Relaxed structures from a DFT study of these cases:
- the reaction Zn* + 2 HCl(g) + TMEDA(g) → Zn vacancy holding 2 H + ZnCl2(TMEDA)(g) (TMEDA = tetramethylethylenediamine) at a top Zn atom (originally bonded to 3 O) on bare wurtzite ZnO(10-10)
- a top Zn atom (originally bonded to 3 O) carrying 2 Cl (the surface has 2 H on its O atoms) on bare wurtzite ZnO(10-10)
- the etch reaction ZnO(s) + 2 HCl(g) + TMEDA(g) → ZnCl2(TMEDA)(g) + H2O(g) (TMEDA = tetramethylethylenediamine) of bulk ZnO (P63mc)
- a top Zn atom (originally bonded to 3 O) carrying 2 Cl and 1 TMEDA (the surface has 2 H on its O atoms; TMEDA = tetramethylethylenediamine) on bare wurtzite ZnO(10-10)
- the reaction ZnCl2* + TMEDA(g) → ZnCl2(TMEDA)* (TMEDA = tetramethylethylenediamine) at a top Zn atom (originally bonded to 3 O) on bare wurtzite ZnO(10-10)
- the reaction ZnCl2(TMEDA)* + 2 H* (on O) → Zn vacancy holding 2 H + ZnCl2(TMEDA)(g) (TMEDA = tetramethylethylenediamine) at a top Zn atom (originally bonded to 3 O) on bare wurtzite ZnO(10-10)

They can include metastable forms and reference structures, such as a clean host or a free molecule. Learned potentials proposed many of the starting structures, and made any amorphous part.

A slab (C6Cl2H18N2O64Zn64), relaxed in r2SCAN+rVV10 with the first 64 atoms held:
156
Lattice="12.232 0 0 -5.4269 10.9622 0 0 0 30" pbc="T T F"
O 2.527 0.332 6
O 8.643 0.332 6
O 4.228 3.072 6
O 10.344 3.072 6
O -0.187 5.813 6
O 5.929 5.813 6
O 1.514 8.554 6
O 7.63 8.554 6
Zn 0.992 1.289 6.344
Zn 7.108 1.289 6.344
Zn 2.693 4.03 6.344
Zn 8.809 4.03 6.344
Zn -1.722 6.77 6.344
Zn 4.394 6.77 6.344
Zn -0.02 9.511 6.344
Zn 6.096 9.511 6.344
Zn 3.892 1.382 6.815
Zn 10.008 1.382 6.815
Zn -0.522 4.123 6.815
Zn 5.593 4.123 6.815
Zn 1.179 6.863 6.815
Zn 7.295 6.863 6.815
Zn -3.236 9.604 6.815
Zn 2.88 9.604 6.815
O 5.562 0.35 6.964
O 11.678 0.35 6.964
O 1.147 3.091 6.964
O 7.263 3.091 6.964
O 2.848 5.832 6.964
O 8.964 5.832 6.964
O -1.566 8.572 6.964
O 4.55 8.572 6.964
O 3.349 1.715 8.765
O 9.465 1.715 8.765
O -1.066 4.455 8.765
O 5.05 4.455 8.765
O 0.635 7.196 8.765
O 6.751 7.196 8.765
O -3.779 9.936 8.765
O 2.336 9.936 8.765
Zn 6.102 0.01 8.878
Zn 12.218 0.01 8.878
Zn 1.687 2.75 8.878
Zn 7.803 2.75 8.878
Zn 3.389 5.491 8.878
Zn 9.505 5.491 8.878
Zn -1.026 8.231 8.878
Zn 5.09 8.231 8.878
Zn 3.021 0.02 9.675
Zn 9.136 0.02 9.675
Zn 4.722 2.76 9.675
Zn 10.838 2.76 9.675
Zn 0.307 5.501 9.675
Zn 6.423 5.501 9.675
Zn 2.008 8.242 9.675
Zn 8.124 8.242 9.675
O 0.285 1.722 9.758
O 6.401 1.722 9.758
O 1.986 4.463 9.758
O 8.102 4.463 9.758
O -2.428 7.203 9.758
O 3.688 7.203 9.758
O -0.727 9.944 9.758
O 5.389 9.944 9.758
O 8.593 0.365 11.547
O 10.307 3.089 11.539
O 5.87 5.822 11.538
O 7.596 8.581 11.526
O 2.501 0.332 11.559
Zn 0.814 1.349 11.634
O 4.204 3.087 11.575
Zn 2.528 4.129 11.616
Zn 8.625 4.096 11.621
O -0.227 5.813 11.57
Zn -1.894 6.881 11.626
Zn 4.218 6.891 11.642
O 1.478 8.556 11.578
Zn -0.18 9.644 11.635
Zn 6.946 1.438 11.667
Zn 5.915 9.604 11.653
Zn 3.887 1.358 12.436
Zn 10.047 1.366 12.418
Zn 7.275 6.903 12.444
Zn 2.874 9.622 12.445
O 1.142 3.095 12.518
Zn -0.55 4.105 12.477
Zn 5.589 4.143 12.452
O 8.938 5.811 12.492
Zn 1.138 6.853 12.48
O -1.547 8.576 12.521
Zn -3.276 9.572 12.517
O 11.688 0.325 12.57
O 5.579 0.373 12.584
O 2.825 5.819 12.568
O 4.52 8.575 12.567
O 7.261 3.132 12.659
O 9.459 1.731 14.249
O 6.696 7.126 14.246
Zn 9.463 5.517 14.346
O 3.346 1.732 14.367
Zn 1.609 2.636 14.36
O -1.141 4.404 14.351
O 5.031 4.43 14.41
Zn 3.431 5.565 14.419
O 0.611 7.164 14.414
Zn -1.013 8.323 14.435
O -3.751 9.9 14.354
O 2.34 9.946 14.369
Zn 6.129 0.048 14.535
Zn 5.149 8.223 14.517
Zn 7.873 2.778 14.593
Zn 6.838 10.874 14.56
Zn 4.924 2.597 14.936
H -3.292 7.845 14.854
Zn 6.578 5.434 14.958
Zn 2.178 8.149 14.973
Zn -2.274 10.834 14.958
Zn 3.896 10.933 14.972
O -2.531 7.285 15.099
Zn -1.298 2.622 15.233
O 0.318 1.681 15.309
O 1.908 4.48 15.308
Zn 0.156 5.497 15.272
O 6.481 1.744 15.398
O 3.703 7.177 15.371
O 5.377 9.919 15.361
O -0.675 9.964 15.352
O 8.168 4.559 15.561
H 2.117 4.289 16.23
H 7.404 7.647 16.26
H 6.228 6.623 17.124
Cl 9.727 2.41 17.202
C 7.033 7.359 17.239
H -2.643 8.009 17.185
Zn 9.055 4.81 17.322
Cl -0.852 5.513 17.383
H 6.596 8.245 17.719
N 8.118 6.795 18.058
C -3.065 7.832 18.172
H -3.506 8.756 18.568
H -2.266 7.498 18.83
H 7.76 2.524 18.986
H 6.694 3.927 19.01
H 6.59 6.024 19.251
C 7.565 6.496 19.388
C 7.539 3.453 19.508
N 8.727 4.325 19.456
H 10.014 2.673 19.673
H 7.393 7.427 19.946
H -1.475 4.242 19.994
C 9.854 3.648 20.123
C 8.483 5.591 20.168
H -2.781 6.072 20.315
H 7.266 3.238 20.549
H 9.637 3.533 21.193
H 8.061 5.388 21.163

A slab (C6Cl2H18N2O64Zn64), relaxed in r2SCAN+rVV10 with the first 64 atoms held:
156
Lattice="12.232 0 0 -5.4269 10.9622 0 0 0 30" pbc="T T F"
O 2.527 0.332 6
O 8.643 0.332 6
O 4.228 3.072 6
O 10.344 3.072 6
O -0.187 5.813 6
O 5.929 5.813 6
O 1.514 8.554 6
O 7.63 8.554 6
Zn 0.992 1.289 6.344
Zn 7.108 1.289 6.344
Zn 2.693 4.03 6.344
Zn 8.809 4.03 6.344
Zn -1.722 6.77 6.344
Zn 4.394 6.77 6.344
Zn -0.02 9.511 6.344
Zn 6.096 9.511 6.344
Zn 3.892 1.382 6.815
Zn 10.008 1.382 6.815
Zn -0.522 4.123 6.815
Zn 5.593 4.123 6.815
Zn 1.179 6.863 6.815
Zn 7.295 6.863 6.815
Zn -3.236 9.604 6.815
Zn 2.88 9.604 6.815
O 5.562 0.35 6.964
O 11.678 0.35 6.964
O 1.147 3.091 6.964
O 7.263 3.091 6.964
O 2.848 5.832 6.964
O 8.964 5.832 6.964
O -1.566 8.572 6.964
O 4.55 8.572 6.964
O 3.349 1.715 8.765
O 9.465 1.715 8.765
O -1.066 4.455 8.765
O 5.05 4.455 8.765
O 0.635 7.196 8.765
O 6.751 7.196 8.765
O -3.779 9.936 8.765
O 2.336 9.936 8.765
Zn 6.102 0.01 8.878
Zn 12.218 0.01 8.878
Zn 1.687 2.75 8.878
Zn 7.803 2.75 8.878
Zn 3.389 5.491 8.878
Zn 9.505 5.491 8.878
Zn -1.026 8.231 8.878
Zn 5.09 8.231 8.878
Zn 3.021 0.02 9.675
Zn 9.136 0.02 9.675
Zn 4.722 2.76 9.675
Zn 10.838 2.76 9.675
Zn 0.307 5.501 9.675
Zn 6.423 5.501 9.675
Zn 2.008 8.242 9.675
Zn 8.124 8.242 9.675
O 0.285 1.722 9.758
O 6.401 1.722 9.758
O 1.986 4.463 9.758
O 8.102 4.463 9.758
O -2.428 7.203 9.758
O 3.688 7.203 9.758
O -0.727 9.944 9.758
O 5.389 9.944 9.758
O 2.513 0.338 11.548
O 7.593 8.578 11.533
O 8.592 0.342 11.565
Zn 0.833 1.364 11.645
Zn 6.904 1.367 11.627
O 4.219 3.119 11.575
O 10.32 3.086 11.56
Zn 2.519 4.143 11.643
Zn 8.651 4.108 11.611
O -0.214 5.827 11.554
O 5.889 5.855 11.564
Zn -1.874 6.878 11.615
Zn 4.197 6.892 11.649
O 1.472 8.544 11.579
Zn 5.929 9.623 11.641
Zn -0.208 9.6 11.655
Zn 3.879 1.396 12.435
Zn 10.024 1.362 12.415
Zn -0.482 4.115 12.442
Zn 7.313 6.878 12.398
Zn 2.871 9.583 12.448
O 1.163 3.068 12.54
O 7.239 3.096 12.515
Zn 5.587 4.175 12.485
O 8.951 5.819 12.499
Zn 1.131 6.845 12.536
Zn -3.256 9.577 12.493
O 5.545 0.342 12.576
O 11.669 0.348 12.555
O 2.835 5.839 12.563
O -1.57 8.54 12.571
O 4.562 8.578 12.575
O 9.468 1.703 14.34
Zn 7.752 2.601 14.337
O -1.079 4.467 14.304
Zn -2.652 5.597 14.335
O 6.854 7.212 14.339
O -3.762 9.979 14.29
O 3.374 1.79 14.351
O 5.14 4.538 14.436
O 0.535 7.196 14.428
O 2.321 9.924 14.368
Zn 1.667 2.793 14.508
Zn 3.361 5.494 14.504
Zn -1.205 8.231 14.542
Zn 5.128 8.288 14.514
Zn -5.384 10.943 14.516
Zn 0.635 10.941 14.526
H 7.662 7.635 14.715
Zn -1.2 2.665 14.918
Zn 2.14 8.087 14.946
Zn -2.276 10.914 14.887
Zn 4.909 2.706 14.974
Zn 3.886 10.853 14.952
O 8.168 4.374 15.184
O 0.313 1.713 15.327
O 6.423 1.698 15.342
O 1.968 4.495 15.298
Zn 0.341 5.439 15.33
Zn 6.504 5.542 15.328
O -2.674 7.22 15.317
O 3.746 7.211 15.272
O -0.758 9.926 15.346
O 5.432 9.955 15.368
H 8.395 4.236 16.113
H -3.695 9.449 16.426
Zn -2.799 6.896 17.19
H -1.411 9.52 17.305
Cl -0.858 5.575 17.362
Cl 7.14 6.055 17.474
H 7.225 8.998 17.511
C -4.011 9.44 17.471
H -4.059 10.464 17.86
N -3.066 8.624 18.271
C -1.754 9.304 18.321
H -1.016 8.661 18.8
H -1.838 10.244 18.882
H 7.601 8.023 19.503
C -3.638 8.458 19.627
H 8.478 4.443 19.994
N -2.666 6.23 20.06
H -3.763 9.454 20.072
H -1.351 4.606 20.162
H 7.491 5.889 20.163
H -0.574 6.184 20.22
C 8.424 5.422 20.471
C -2.793 7.6 20.545
C -1.44 5.617 20.558
H -1.794 8.028 20.639
H 8.407 5.283 21.565
H -3.237 7.631 21.555
H -1.431 5.566 21.66

A slab (C6Cl2H18N2O64Zn64), relaxed in r2SCAN+rVV10 with the first 64 atoms held:
156
Lattice="12.232 0 0 -5.4269 10.9622 0 0 0 30" pbc="T T F"
O 2.527 0.332 6
O 8.643 0.332 6
O 4.228 3.072 6
O 10.344 3.072 6
O -0.187 5.813 6
O 5.929 5.813 6
O 1.514 8.554 6
O 7.63 8.554 6
Zn 0.992 1.289 6.344
Zn 7.108 1.289 6.344
Zn 2.693 4.03 6.344
Zn 8.809 4.03 6.344
Zn -1.722 6.77 6.344
Zn 4.394 6.77 6.344
Zn -0.02 9.511 6.344
Zn 6.096 9.511 6.344
Zn 3.892 1.382 6.815
Zn 10.008 1.382 6.815
Zn -0.522 4.123 6.815
Zn 5.593 4.123 6.815
Zn 1.179 6.863 6.815
Zn 7.295 6.863 6.815
Zn -3.236 9.604 6.815
Zn 2.88 9.604 6.815
O 5.562 0.35 6.964
O 11.678 0.35 6.964
O 1.147 3.091 6.964
O 7.263 3.091 6.964
O 2.848 5.832 6.964
O 8.964 5.832 6.964
O -1.566 8.572 6.964
O 4.55 8.572 6.964
O 3.349 1.715 8.765
O 9.465 1.715 8.765
O -1.066 4.455 8.765
O 5.05 4.455 8.765
O 0.635 7.196 8.765
O 6.751 7.196 8.765
O -3.779 9.936 8.765
O 2.336 9.936 8.765
Zn 6.102 0.01 8.878
Zn 12.218 0.01 8.878
Zn 1.687 2.75 8.878
Zn 7.803 2.75 8.878
Zn 3.389 5.491 8.878
Zn 9.505 5.491 8.878
Zn -1.026 8.231 8.878
Zn 5.09 8.231 8.878
Zn 3.021 0.02 9.675
Zn 9.136 0.02 9.675
Zn 4.722 2.76 9.675
Zn 10.838 2.76 9.675
Zn 0.307 5.501 9.675
Zn 6.423 5.501 9.675
Zn 2.008 8.242 9.675
Zn 8.124 8.242 9.675
O 0.285 1.722 9.758
O 6.401 1.722 9.758
O 1.986 4.463 9.758
O 8.102 4.463 9.758
O -2.428 7.203 9.758
O 3.688 7.203 9.758
O -0.727 9.944 9.758
O 5.389 9.944 9.758
O 7.596 8.568 11.528
O 2.515 0.338 11.553
O 8.589 0.344 11.562
Zn 0.835 1.367 11.643
Zn 6.903 1.369 11.628
O 4.221 3.119 11.573
O 10.314 3.088 11.564
Zn 2.528 4.147 11.642
Zn 8.637 4.117 11.611
O -0.217 5.829 11.558
O 5.902 5.851 11.554
Zn -1.886 6.873 11.608
O 1.464 8.55 11.575
Zn -0.209 9.608 11.647
Zn 5.928 9.605 11.642
Zn 4.222 6.893 11.654
Zn 3.882 1.401 12.431
Zn 10.031 1.352 12.405
Zn -0.485 4.113 12.433
Zn 2.882 9.578 12.438
O 1.162 3.075 12.54
O 7.238 3.093 12.524
Zn 5.588 4.186 12.488
O 8.953 5.826 12.507
Zn 1.152 6.844 12.508
Zn 7.272 6.909 12.507
Zn -3.281 9.579 12.487
O 5.542 0.341 12.585
O 11.68 0.34 12.554
O 2.844 5.84 12.568
O -1.578 8.54 12.568
O 4.558 8.581 12.581
O 9.471 1.685 14.331
Zn 7.753 2.581 14.34
O -1.082 4.465 14.317
Zn -2.691 5.525 14.314
O -3.725 9.955 14.31
O 3.383 1.795 14.35
O 5.122 4.501 14.434
O 0.543 7.203 14.413
O 6.884 7.198 14.361
O 2.312 9.924 14.354
Zn 1.676 2.795 14.501
Zn 3.381 5.5 14.514
Zn 5.246 8.219 14.535
Zn -1.114 8.285 14.476
Zn -5.373 10.906 14.508
Zn 0.645 10.945 14.531
Zn -1.193 2.635 14.896
Zn 2.176 8.089 14.931
Zn 3.901 10.816 14.927
Zn -2.267 10.937 14.885
Zn 4.925 2.692 14.989
H -3.559 7.646 15.001
O 8.17 4.356 15.191
Zn 6.502 5.588 15.231
O 0.328 1.695 15.306
O 1.978 4.493 15.307
Zn 0.366 5.435 15.273
O 3.759 7.215 15.283
O -2.713 7.251 15.337
O 6.436 1.686 15.369
O -0.755 9.933 15.366
O 5.441 9.939 15.367
H 8.344 4.228 16.132
H -3.952 9.451 16.368
H -1.658 9.615 17.22
Cl -0.924 5.712 17.29
Zn -2.921 6.864 17.354
H 7 8.857 17.427
C -4.287 9.399 17.405
Cl 7.146 5.942 17.5
H -4.445 10.414 17.787
N -3.277 8.69 18.227
C -2.019 9.466 18.242
H -2.182 10.44 18.719
H -1.245 8.924 18.784
H 7.436 8.047 19.493
C -3.822 8.53 19.593
H 8.547 4.51 19.937
N -2.708 6.366 19.983
H -3.985 9.526 20.026
H -1.284 4.832 20.058
H -0.611 6.457 20.083
H 7.481 5.888 20.18
C 8.454 5.476 20.434
C -1.427 5.837 20.449
C -2.917 7.721 20.498
H -1.946 8.21 20.589
H 8.506 5.324 21.524
H -1.39 5.8 21.55
H -3.351 7.7 21.51

A slab (C6Cl2H18N2O64Zn64), relaxed in r2SCAN+rVV10 with the first 64 atoms held:
156
Lattice="12.232 0 0 -5.4269 10.9622 0 0 0 30" pbc="T T F"
O 2.527 0.332 6
O 8.643 0.332 6
O 4.228 3.072 6
O 10.344 3.072 6
O -0.187 5.813 6
O 5.929 5.813 6
O 1.514 8.554 6
O 7.63 8.554 6
Zn 0.992 1.289 6.344
Zn 7.108 1.289 6.344
Zn 2.693 4.03 6.344
Zn 8.809 4.03 6.344
Zn -1.722 6.77 6.344
Zn 4.394 6.77 6.344
Zn -0.02 9.511 6.344
Zn 6.096 9.511 6.344
Zn 3.892 1.382 6.815
Zn 10.008 1.382 6.815
Zn -0.522 4.123 6.815
Zn 5.593 4.123 6.815
Zn 1.179 6.863 6.815
Zn 7.295 6.863 6.815
Zn -3.236 9.604 6.815
Zn 2.88 9.604 6.815
O 5.562 0.35 6.964
O 11.678 0.35 6.964
O 1.147 3.091 6.964
O 7.263 3.091 6.964
O 2.848 5.832 6.964
O 8.964 5.832 6.964
O -1.566 8.572 6.964
O 4.55 8.572 6.964
O 3.349 1.715 8.765
O 9.465 1.715 8.765
O -1.066 4.455 8.765
O 5.05 4.455 8.765
O 0.635 7.196 8.765
O 6.751 7.196 8.765
O -3.779 9.936 8.765
O 2.336 9.936 8.765
Zn 6.102 0.01 8.878
Zn 12.218 0.01 8.878
Zn 1.687 2.75 8.878
Zn 7.803 2.75 8.878
Zn 3.389 5.491 8.878
Zn 9.505 5.491 8.878
Zn -1.026 8.231 8.878
Zn 5.09 8.231 8.878
Zn 3.021 0.02 9.675
Zn 9.136 0.02 9.675
Zn 4.722 2.76 9.675
Zn 10.838 2.76 9.675
Zn 0.307 5.501 9.675
Zn 6.423 5.501 9.675
Zn 2.008 8.242 9.675
Zn 8.124 8.242 9.675
O 0.285 1.722 9.758
O 6.401 1.722 9.758
O 1.986 4.463 9.758
O 8.102 4.463 9.758
O -2.428 7.203 9.758
O 3.688 7.203 9.758
O -0.727 9.944 9.758
O 5.389 9.944 9.758
O 10.311 3.095 11.543
O 7.597 8.593 11.528
O 2.526 0.327 11.552
O 8.585 0.349 11.551
Zn 0.847 1.346 11.615
O 4.192 3.088 11.563
Zn 8.616 4.081 11.602
Zn 2.52 4.15 11.63
O -0.204 5.799 11.584
O 5.885 5.852 11.55
Zn -1.856 6.874 11.599
O 1.497 8.559 11.607
Zn -0.169 9.624 11.648
Zn 5.905 9.602 11.633
Zn 6.93 1.41 11.665
Zn 4.194 6.888 11.655
Zn 3.896 1.37 12.44
Zn 10.009 1.372 12.43
Zn 5.563 4.158 12.431
O 8.936 5.83 12.422
O 11.677 0.353 12.521
O 1.164 3.05 12.528
Zn -0.503 4.071 12.468
Zn 1.151 6.849 12.53
Zn 7.27 6.928 12.471
Zn -3.241 9.563 12.48
Zn 2.886 9.635 12.526
O 5.572 0.352 12.612
O 7.234 3.128 12.611
O 2.832 5.822 12.581
O -1.54 8.542 12.558
O 4.535 8.576 12.559
O 9.429 1.756 14.246
Zn 9.548 5.372 14.172
O 6.822 7.222 14.333
O -3.712 9.988 14.297
O 3.354 1.749 14.365
Zn 1.727 2.853 14.402
O -1.062 4.344 14.364
O 5.028 4.462 14.37
Zn 6.803 10.784 14.367
Zn 7.817 2.794 14.535
Zn 3.323 5.508 14.541
O 0.577 7.162 14.459
Zn 5.151 8.218 14.499
Zn -1.067 8.256 14.476
O 2.386 9.983 14.458
Zn 6.137 0.03 14.573
H -3.466 7.585 14.834
Zn 6.556 5.471 14.857
Zn -2.208 10.866 14.913
Zn 4.907 2.654 14.958
Zn 2.164 8.151 14.986
Zn 9.315 0.058 15.237
O -2.643 7.152 15.152
O 0.312 1.701 15.251
Zn 10.775 2.686 15.305
Zn 0.316 5.409 15.34
O 3.72 7.201 15.326
O 5.404 9.935 15.282
O 6.457 1.76 15.4
O 1.945 4.463 15.36
O 8.19 4.611 15.4
O -0.683 9.91 15.369
H 0.473 1.521 16.186
H -4.125 9.071 16.214
Zn 8.934 5.988 16.784
H 6.663 8.335 16.9
C 7.622 8.787 17.147
Cl 10.043 1.528 17.181
H 6.165 4.363 17.279
Cl -1.061 5.432 17.323
H -1.943 8.695 17.254
H 6.025 6.102 17.62
H 7.432 9.686 17.75
H 7.965 3.113 17.826
N -3.763 7.836 17.895
C 6.338 5.139 18.027
C -2.465 8.474 18.186
N 7.77 5.128 18.369
C 8.172 3.75 18.682
H -2.624 9.41 18.737
H -1.842 7.806 18.779
H 9.242 3.718 18.882
H 5.722 4.914 18.907
H 6.716 7.599 19.013
C 7.788 7.455 19.15
C 8.073 6.011 19.507
H 7.622 3.378 19.557
H 9.132 5.872 19.743
H 8.094 8.114 19.97
H 7.488 5.719 20.39

A slab (C6Cl2H18N2O64Zn64), relaxed in r2SCAN+rVV10 with the first 64 atoms held:
156
Lattice="12.232 0 0 -5.4269 10.9622 0 0 0 30" pbc="T T F"
O 2.527 0.332 6
O 8.643 0.332 6
O 4.228 3.072 6
O 10.344 3.072 6
O -0.187 5.813 6
O 5.929 5.813 6
O 1.514 8.554 6
O 7.63 8.554 6
Zn 0.992 1.289 6.344
Zn 7.108 1.289 6.344
Zn 2.693 4.03 6.344
Zn 8.809 4.03 6.344
Zn -1.722 6.77 6.344
Zn 4.394 6.77 6.344
Zn -0.02 9.511 6.344
Zn 6.096 9.511 6.344
Zn 3.892 1.382 6.815
Zn 10.008 1.382 6.815
Zn -0.522 4.123 6.815
Zn 5.593 4.123 6.815
Zn 1.179 6.863 6.815
Zn 7.295 6.863 6.815
Zn -3.236 9.604 6.815
Zn 2.88 9.604 6.815
O 5.562 0.35 6.964
O 11.678 0.35 6.964
O 1.147 3.091 6.964
O 7.263 3.091 6.964
O 2.848 5.832 6.964
O 8.964 5.832 6.964
O -1.566 8.572 6.964
O 4.55 8.572 6.964
O 3.349 1.715 8.765
O 9.465 1.715 8.765
O -1.066 4.455 8.765
O 5.05 4.455 8.765
O 0.635 7.196 8.765
O 6.751 7.196 8.765
O -3.779 9.936 8.765
O 2.336 9.936 8.765
Zn 6.102 0.01 8.878
Zn 12.218 0.01 8.878
Zn 1.687 2.75 8.878
Zn 7.803 2.75 8.878
Zn 3.389 5.491 8.878
Zn 9.505 5.491 8.878
Zn -1.026 8.231 8.878
Zn 5.09 8.231 8.878
Zn 3.021 0.02 9.675
Zn 9.136 0.02 9.675
Zn 4.722 2.76 9.675
Zn 10.838 2.76 9.675
Zn 0.307 5.501 9.675
Zn 6.423 5.501 9.675
Zn 2.008 8.242 9.675
Zn 8.124 8.242 9.675
O 0.285 1.722 9.758
O 6.401 1.722 9.758
O 1.986 4.463 9.758
O 8.102 4.463 9.758
O -2.428 7.203 9.758
O 3.688 7.203 9.758
O -0.727 9.944 9.758
O 5.389 9.944 9.758
O 7.586 8.574 11.54
O 2.5 0.377 11.553
O 8.622 0.368 11.567
Zn 0.811 1.403 11.645
Zn 6.924 1.388 11.643
O 4.205 3.077 11.608
O 10.32 3.087 11.556
Zn 2.528 4.128 11.642
Zn 8.633 4.097 11.624
O -0.205 5.804 11.566
O 5.86 5.813 11.55
Zn -1.868 6.849 11.607
O 1.492 8.572 11.565
Zn -0.175 9.634 11.634
Zn 5.912 9.618 11.645
Zn 4.201 6.878 11.65
Zn 7.298 6.835 12.351
Zn 1.17 6.862 12.44
Zn -3.215 9.6 12.36
Zn 2.898 9.614 12.436
Zn 3.867 1.367 12.531
Zn 10.031 1.399 12.488
O 7.245 3.089 12.541
Zn -0.533 4.092 12.487
Zn 5.59 4.14 12.515
O 8.958 5.823 12.471
O -1.567 8.56 12.484
O 11.683 0.341 12.552
O 5.55 0.353 12.566
O 1.156 3.092 12.567
O 2.835 5.826 12.579
O 4.553 8.563 12.573
O 6.747 7.125 14.258
O -3.743 9.997 14.251
O 2.321 9.953 14.339
O 9.482 1.761 14.367
O -1.109 4.543 14.356
Zn 9.427 5.57 14.383
O 0.545 7.217 14.357
Zn -1.164 8.262 14.409
Zn 6.055 0.01 14.51
Zn 12.178 0.061 14.514
O 3.335 1.638 14.479
Zn 1.666 2.721 14.511
Zn 7.786 2.765 14.455
O 5.111 4.48 14.462
Zn 3.415 5.486 14.52
Zn 5.099 8.256 14.535
H 7.596 7.447 14.632
H -3.713 9.108 14.653
Zn 0.525 5.375 14.88
Zn 2.135 8.141 14.914
Zn 3.864 10.915 14.925
Zn 4.875 2.652 14.997
O -2.811 7.414 15.078
O 6.437 1.707 15.33
O 0.229 1.764 15.277
Zn -1.357 2.818 15.297
O 2.033 4.43 15.334
O 8.172 4.446 15.28
O 3.687 7.211 15.29
O -0.699 9.87 15.316
O 5.396 9.954 15.322
Zn 6.565 5.426 15.364
Zn -2.295 10.868 15.383
H -1.048 5.601 16.659
Zn -3.3 7.656 16.889
H -0.326 7.828 17.021
H 8.481 2.303 17.101
H 9.771 1.078 17.312
H 9.001 4.583 17.276
N 10.435 3.073 17.367
Cl 6.907 6.659 17.399
Cl -3.354 9.942 17.368
C 9.399 2.054 17.637
C -1.327 5.507 17.715
H -0.29 1.672 17.786
H 0.268 3.33 17.786
C 9.904 4.372 17.857
C -0.56 2.685 18.079
N -1.825 6.842 18.14
C -0.682 7.78 18.051
H -0.416 5.298 18.288
H -1.008 8.779 18.334
H 9.187 1.998 18.712
H 0.131 7.448 18.707
H 9.634 4.24 18.915
H -0.715 2.74 19.165
C -2.322 6.82 19.529
H 8.997 6.233 19.589
H -2.547 7.843 19.828
H -1.564 6.405 20.205
